Relaxed surfaces of MnIr5 (P2/m)

Miller indices refer to the conventional cell with roughly a = 4.7 Å, b = 2.7 Å, c = 6.6 Å, beta = 90.5°. A slab's termination, or an adsorbate's site, needn't be the most stable one. Unless it was free, the lattice is the bulk crystal's, which may come from another functional.

A (21-1) slab with CO added as an adsorbate (1 C, 50 Ir, 10 Mn and 1 O atoms, net moment 0.3 μB), relaxed in RPBE with the first 33 atoms held:
62
Lattice="7.2144 0 0 -2.9974 13.8483 0 0 0 22.9708" pbc="T T F"
Mn 3.233 11.988 6.039
Ir 5.24 2.758 6.121
Ir 0.134 9.665 6.114
Ir 4.763 9.936 6.848
Ir 6.65 0.724 6.886
Ir 2.693 2.999 6.881
Ir 5.694 5.199 6.908
Ir 0.647 12.108 6.889
Ir 1.563 7.654 6.955
Mn 0.139 3.268 7.549
Ir 4.117 0.846 7.608
Ir -0.988 7.766 7.604
Mn 2.198 10.116 7.602
Ir 3.087 5.53 7.678
Ir -1.996 12.463 7.652
Ir 1.548 1.126 8.411
Ir 3.671 8.048 8.435
Ir 0.545 5.746 8.483
Ir -0.428 10.352 8.549
Ir 2.647 12.696 8.54
Ir 4.686 3.419 8.572
Mn 6.189 1.362 9.366
Ir 2.063 3.689 9.367
Ir 5.206 5.988 9.415
Mn 1.077 8.291 9.399
Ir 4.178 10.61 9.362
Ir 0.095 12.921 9.408
Ir 3.645 1.548 10.238
Ir -0.482 3.886 10.229
Ir 2.587 6.24 10.234
Ir -1.451 8.472 10.237
Ir 1.618 10.827 10.242
Ir -2.508 13.164 10.233
Ir 3.147 8.728 11.05
Ir 1.039 1.806 11.089
Ir 4.157 4.102 11.114
Mn 0.066 6.417 11.081
Ir -0.924 11.025 11.102
Mn 2.163 13.353 11.103
Ir 5.699 2.022 11.939
Ir 3.664 11.296 11.9
Ir 1.564 4.357 11.954
Ir 4.685 6.664 12.041
Ir 0.591 8.965 11.99
Ir -0.412 13.589 12.063
Ir 0.012 0.004 12.849
Ir 3.134 2.251 12.816
Ir 2.123 6.941 12.838
Ir -1.952 9.184 12.791
Mn 6.163 4.596 12.867
Mn 0.996 11.442 12.923
Ir -0.428 7.071 13.518
Ir 4.7 0.138 13.585
Ir 0.483 2.594 13.593
Ir 3.603 4.782 13.628
Ir 2.658 9.513 13.56
Ir -1.558 11.709 13.592
Mn 5.112 2.715 14.441
Ir 3.111 11.954 14.352
Ir 1.024 5.061 14.465
C 0.811 5.16 16.309
O 0.697 5.204 17.47

A (21-1) slab (50 Ir and 10 Mn atoms), relaxed in RPBE with the first 33 atoms held:
60
Lattice="7.2144 0 0 -2.9974 13.8483 0 0 0 22.9708" pbc="T T F"
Mn 3.233 11.988 6.039
Ir 5.24 2.758 6.121
Ir 0.134 9.665 6.114
Ir 4.763 9.936 6.848
Ir 6.65 0.724 6.886
Ir 2.693 2.999 6.881
Ir 5.694 5.199 6.908
Ir 0.647 12.108 6.889
Ir 1.563 7.654 6.955
Mn 0.139 3.268 7.549
Ir 4.117 0.846 7.608
Ir -0.988 7.766 7.604
Mn 2.198 10.116 7.602
Ir 3.087 5.53 7.678
Ir -1.996 12.463 7.652
Ir 1.548 1.126 8.411
Ir 3.671 8.048 8.435
Ir 0.545 5.746 8.483
Ir -0.428 10.352 8.549
Ir 2.647 12.696 8.54
Ir 4.686 3.419 8.572
Mn 6.189 1.362 9.366
Ir 2.063 3.689 9.367
Ir 5.206 5.988 9.415
Mn 1.077 8.291 9.399
Ir 4.178 10.61 9.362
Ir 0.095 12.921 9.408
Ir 3.645 1.548 10.238
Ir -0.482 3.886 10.229
Ir 2.587 6.24 10.234
Ir -1.451 8.472 10.237
Ir 1.618 10.827 10.242
Ir -2.508 13.164 10.233
Ir 1.042 1.791 11.064
Ir 4.172 4.102 11.109
Mn 0.06 6.422 11.071
Ir 3.146 8.724 11.054
Ir -0.926 11.023 11.105
Mn 2.164 13.352 11.105
Ir 5.704 2.019 11.932
Ir 1.565 4.361 11.921
Ir 3.664 11.293 11.899
Ir 4.68 6.667 12.037
Ir 0.593 8.967 11.987
Ir -0.411 13.587 12.062
Ir 3.134 2.25 12.818
Ir -1.95 9.183 12.793
Ir 0.017 0.016 12.858
Mn 6.153 4.598 12.868
Ir 2.125 6.945 12.864
Mn 0.996 11.444 12.923
Ir -0.425 7.059 13.514
Ir 4.698 0.142 13.583
Ir 0.488 2.607 13.582
Ir 3.589 4.779 13.622
Ir 2.655 9.514 13.561
Ir -1.559 11.712 13.592
Ir 3.109 11.956 14.35
Mn 5.119 2.725 14.433
Ir 1.002 5.049 14.356
